Relaxed surfaces of Ag3CdIn (P21/m)

Miller indices refer to the conventional cell with roughly a = 5.3 Å, b = 4.8 Å, c = 8.0 Å, beta = 108.0°. A slab's termination, or an adsorbate's site, needn't be the most stable one. Unless it was free, the lattice is the bulk crystal's, which may come from another functional.

A (010) slab (12 Ag, 4 Cd and 4 In atoms), relaxed in r2SCAN:
20
Lattice="5.2115 0 0 -2.552 7.532 0 0 0 21.6197" pbc="T T F"
In 0.537 6.781 6.913
Cd 0.449 3.689 7.08
Ag 0.416 0.726 7.191
Ag 3.059 2.287 7.22
Ag 3.114 5.285 7.235
In 2.113 0.739 9.54
Ag -0.443 2.271 9.601
Cd 2.252 3.873 9.607
Ag -0.359 5.279 9.614
Ag 2.181 6.817 9.612
Ag 0.478 0.715 12.008
Ag 3.018 2.253 12.006
Cd 0.408 3.659 12.013
Ag 3.103 5.261 12.019
In 0.547 6.793 12.08
Ag -0.454 2.247 14.384
Ag -0.4 5.245 14.4
Ag 2.243 6.806 14.429
Cd 2.21 3.843 14.54
In 2.122 0.751 14.707

A (010) slab with OH added as an adsorbate (24 Ag, 8 Cd, 1 H, 8 In and 1 O atoms), relaxed in r2SCAN with the first 20 atoms held:
42
Lattice="2.6595 7.532 0 -10.4229 0 0 0 0 21.6197" pbc="T T F"
In -4.674 6.781 5.663
In 0.537 6.781 5.663
Cd -4.762 3.689 5.83
Cd 0.449 3.689 5.83
Ag -10.007 0.726 5.941
Ag -4.795 0.726 5.941
Ag -7.364 2.287 5.97
Ag -2.152 2.287 5.97
Ag -7.309 5.285 5.985
Ag -2.097 5.285 5.985
In -8.31 0.739 8.29
In -3.099 0.739 8.29
Ag -5.654 2.271 8.351
Ag -0.443 2.271 8.351
Cd -8.171 3.873 8.357
Cd -2.96 3.873 8.357
Ag -5.57 5.279 8.364
Ag -0.359 5.279 8.364
Ag -3.03 6.817 8.362
Ag 2.181 6.817 8.362
Ag -4.723 0.703 10.748
Ag -2.219 2.274 10.726
Cd -4.813 3.641 10.744
Ag -7.296 5.281 10.744
In -4.622 6.754 10.744
Ag -9.928 0.734 10.812
Cd 0.416 3.654 10.798
Ag -2.089 5.256 10.754
In 0.568 6.818 10.791
Ag -7.423 2.243 10.858
Ag -5.581 2.243 13.114
Ag -0.704 2.263 13.121
Ag -0.425 5.334 13.094
Ag -5.547 5.253 13.168
Ag -2.951 6.82 13.199
Ag 2.208 6.857 13.167
Cd -3.036 3.895 13.316
Cd -8.081 4.037 13.26
In -8.213 0.603 13.41
In -3.116 0.74 13.522
O -9.083 2.377 14.435
H -9.113 2.407 15.399

A (010) slab with OH added as an adsorbate (24 Ag, 8 Cd, 1 H, 8 In and 1 O atoms), relaxed in r2SCAN with the first 20 atoms held:
42
Lattice="2.6595 7.532 0 -10.4229 0 0 0 0 21.6197" pbc="T T F"
In -4.674 6.781 5.663
In 0.537 6.781 5.663
Cd -4.762 3.689 5.83
Cd 0.449 3.689 5.83
Ag -10.007 0.726 5.941
Ag -4.795 0.726 5.941
Ag -7.364 2.287 5.97
Ag -2.152 2.287 5.97
Ag -7.309 5.285 5.985
Ag -2.097 5.285 5.985
In -8.31 0.739 8.29
In -3.099 0.739 8.29
Ag -5.654 2.271 8.351
Ag -0.443 2.271 8.351
Cd -8.171 3.873 8.357
Cd -2.96 3.873 8.357
Ag -5.57 5.279 8.364
Ag -0.359 5.279 8.364
Ag -3.03 6.817 8.362
Ag 2.181 6.817 8.362
Ag -2.204 2.25 10.701
Cd -4.802 3.682 10.741
Ag -2.091 5.253 10.74
Ag -9.946 0.715 10.753
Ag -4.743 0.73 10.752
Ag -7.401 2.277 10.832
Cd 0.414 3.642 10.769
Ag -7.304 5.271 10.783
In -4.642 6.836 10.816
In 0.554 6.793 10.792
Ag -0.516 2.219 13.091
Ag -5.438 2.263 13.121
Ag -5.51 5.199 13.127
Ag -0.444 5.242 13.152
Ag -2.977 6.766 13.152
Ag 2.064 6.837 13.249
Cd -2.942 3.812 13.3
Cd -8.253 4.028 13.271
In -8.521 0.474 13.496
In -3.105 0.701 13.468
O -7.497 2.189 14.414
H -7.441 2.212 15.377

A (010) slab (24 Ag, 8 Cd and 8 In atoms), relaxed in r2SCAN with the first 20 atoms held:
40
Lattice="2.6595 7.532 0 -10.4229 0 0 0 0 21.6197" pbc="T T F"
In -4.674 6.781 5.663
In 0.537 6.781 5.663
Cd -4.762 3.689 5.83
Cd 0.449 3.689 5.83
Ag -10.007 0.726 5.941
Ag -4.795 0.726 5.941
Ag -7.364 2.287 5.97
Ag -2.152 2.287 5.97
Ag -7.309 5.285 5.985
Ag -2.097 5.285 5.985
In -8.31 0.739 8.29
In -3.099 0.739 8.29
Ag -5.654 2.271 8.351
Ag -0.443 2.271 8.351
Cd -8.171 3.873 8.357
Cd -2.96 3.873 8.357
Ag -5.57 5.279 8.364
Ag -0.359 5.279 8.364
Ag -3.03 6.817 8.362
Ag 2.181 6.817 8.362
Ag -9.945 0.722 10.745
Ag -4.733 0.722 10.746
Ag -7.402 2.259 10.742
Ag -2.19 2.257 10.745
Cd -4.798 3.665 10.754
Cd 0.412 3.664 10.754
Ag -7.306 5.267 10.765
Ag -2.096 5.267 10.764
In -4.65 6.792 10.816
In 0.562 6.791 10.815
Ag -5.664 2.268 13.123
Ag -0.451 2.266 13.126
Ag -5.594 5.278 13.14
Ag -0.382 5.277 13.138
Ag -2.962 6.815 13.172
Ag 2.248 6.817 13.17
Cd -8.207 3.86 13.276
Cd -2.995 3.859 13.276
In -8.293 0.778 13.42
In -3.083 0.779 13.418

A (010) slab with O2H added as an adsorbate (24 Ag, 8 Cd, 1 H, 8 In and 2 O atoms), relaxed in r2SCAN with the first 20 atoms held:
43
Lattice="2.6595 7.532 0 -10.4229 0 0 0 0 21.6197" pbc="T T F"
In -4.674 6.781 5.663
In 0.537 6.781 5.663
Cd -4.762 3.689 5.83
Cd 0.449 3.689 5.83
Ag -10.007 0.726 5.941
Ag -4.795 0.726 5.941
Ag -7.364 2.287 5.97
Ag -2.152 2.287 5.97
Ag -7.309 5.285 5.985
Ag -2.097 5.285 5.985
In -8.31 0.739 8.29
In -3.099 0.739 8.29
Ag -5.654 2.271 8.351
Ag -0.443 2.271 8.351
Cd -8.171 3.873 8.357
Cd -2.96 3.873 8.357
Ag -5.57 5.279 8.364
Ag -0.359 5.279 8.364
Ag -3.03 6.817 8.362
Ag 2.181 6.817 8.362
Ag -9.947 0.719 10.748
Ag -7.416 2.251 10.706
Cd 0.421 3.685 10.735
Ag -7.312 5.262 10.745
Ag -4.728 0.715 10.752
Cd -4.801 3.648 10.762
Ag -2.09 5.263 10.778
In -4.653 6.793 10.788
In 0.568 6.825 10.806
Ag -2.18 2.266 10.871
Ag -5.713 2.223 13.081
Ag -0.204 2.272 13.092
Ag -0.336 5.206 13.135
Ag -5.649 5.275 13.129
Ag -3.086 6.822 13.216
Ag 2.2 6.811 13.165
Cd -8.138 3.848 13.284
Cd -3.034 3.982 13.253
In -3.253 0.518 13.539
In -8.28 0.701 13.46
O -2.818 2.278 14.792
O -1.426 2.159 15.291
H -1.406 2.881 15.935

A (010) slab with O2H added as an adsorbate (24 Ag, 8 Cd, 1 H, 8 In and 2 O atoms), relaxed in r2SCAN with the first 20 atoms held:
43
Lattice="2.6595 7.532 0 -10.4229 0 0 0 0 21.6197" pbc="T T F"
In -4.674 6.781 5.663
In 0.537 6.781 5.663
Cd -4.762 3.689 5.83
Cd 0.449 3.689 5.83
Ag -10.007 0.726 5.941
Ag -4.795 0.726 5.941
Ag -7.364 2.287 5.97
Ag -2.152 2.287 5.97
Ag -7.309 5.285 5.985
Ag -2.097 5.285 5.985
In -8.31 0.739 8.29
In -3.099 0.739 8.29
Ag -5.654 2.271 8.351
Ag -0.443 2.271 8.351
Cd -8.171 3.873 8.357
Cd -2.96 3.873 8.357
Ag -5.57 5.279 8.364
Ag -0.359 5.279 8.364
Ag -3.03 6.817 8.362
Ag 2.181 6.817 8.362
Ag -9.947 0.722 10.744
Ag -4.739 0.717 10.743
Ag -7.42 2.251 10.706
Cd 0.411 3.681 10.733
Ag -7.301 5.255 10.743
Cd -4.799 3.643 10.766
Ag -2.09 5.271 10.779
In -4.658 6.792 10.796
In 0.573 6.829 10.806
Ag -2.187 2.268 10.878
Ag -5.72 2.222 13.089
Ag -0.196 2.262 13.109
Ag -0.303 5.199 13.122
Ag -5.644 5.252 13.147
Ag -3.125 6.838 13.238
Ag 2.234 6.784 13.151
Cd -8.142 3.828 13.297
Cd -3.039 4.026 13.269
In -3.292 0.486 13.488
In -8.297 0.7 13.487
O -2.278 2.208 14.445
O -2.623 2.259 15.881
H -1.749 2.109 16.266

A (010) slab with O2H added as an adsorbate (24 Ag, 8 Cd, 1 H, 8 In and 2 O atoms), relaxed in r2SCAN with the first 20 atoms held:
43
Lattice="2.6595 7.532 0 -10.4229 0 0 0 0 21.6197" pbc="T T F"
In -4.674 6.781 5.663
In 0.537 6.781 5.663
Cd -4.762 3.689 5.83
Cd 0.449 3.689 5.83
Ag -10.007 0.726 5.941
Ag -4.795 0.726 5.941
Ag -7.364 2.287 5.97
Ag -2.152 2.287 5.97
Ag -7.309 5.285 5.985
Ag -2.097 5.285 5.985
In -8.31 0.739 8.29
In -3.099 0.739 8.29
Ag -5.654 2.271 8.351
Ag -0.443 2.271 8.351
Cd -8.171 3.873 8.357
Cd -2.96 3.873 8.357
Ag -5.57 5.279 8.364
Ag -0.359 5.279 8.364
Ag -3.03 6.817 8.362
Ag 2.181 6.817 8.362
Ag -4.728 0.702 10.749
Ag -2.234 2.27 10.706
Cd -4.818 3.644 10.746
Ag -7.296 5.289 10.742
In -4.623 6.756 10.743
Ag -9.928 0.74 10.814
Cd 0.411 3.657 10.797
Ag -2.095 5.254 10.755
In 0.565 6.814 10.793
Ag -7.422 2.246 10.856
Ag -5.584 2.244 13.117
Ag -0.714 2.262 13.095
Ag -0.435 5.328 13.096
Ag -5.556 5.246 13.164
Ag -2.958 6.82 13.2
Ag 2.206 6.864 13.17
Cd -3.043 3.895 13.312
Cd -8.094 4.043 13.255
In -8.211 0.584 13.42
In -3.124 0.737 13.517
O -9.079 2.377 14.45
O -8.788 2.432 15.893
H 0.748 2.289 16.248
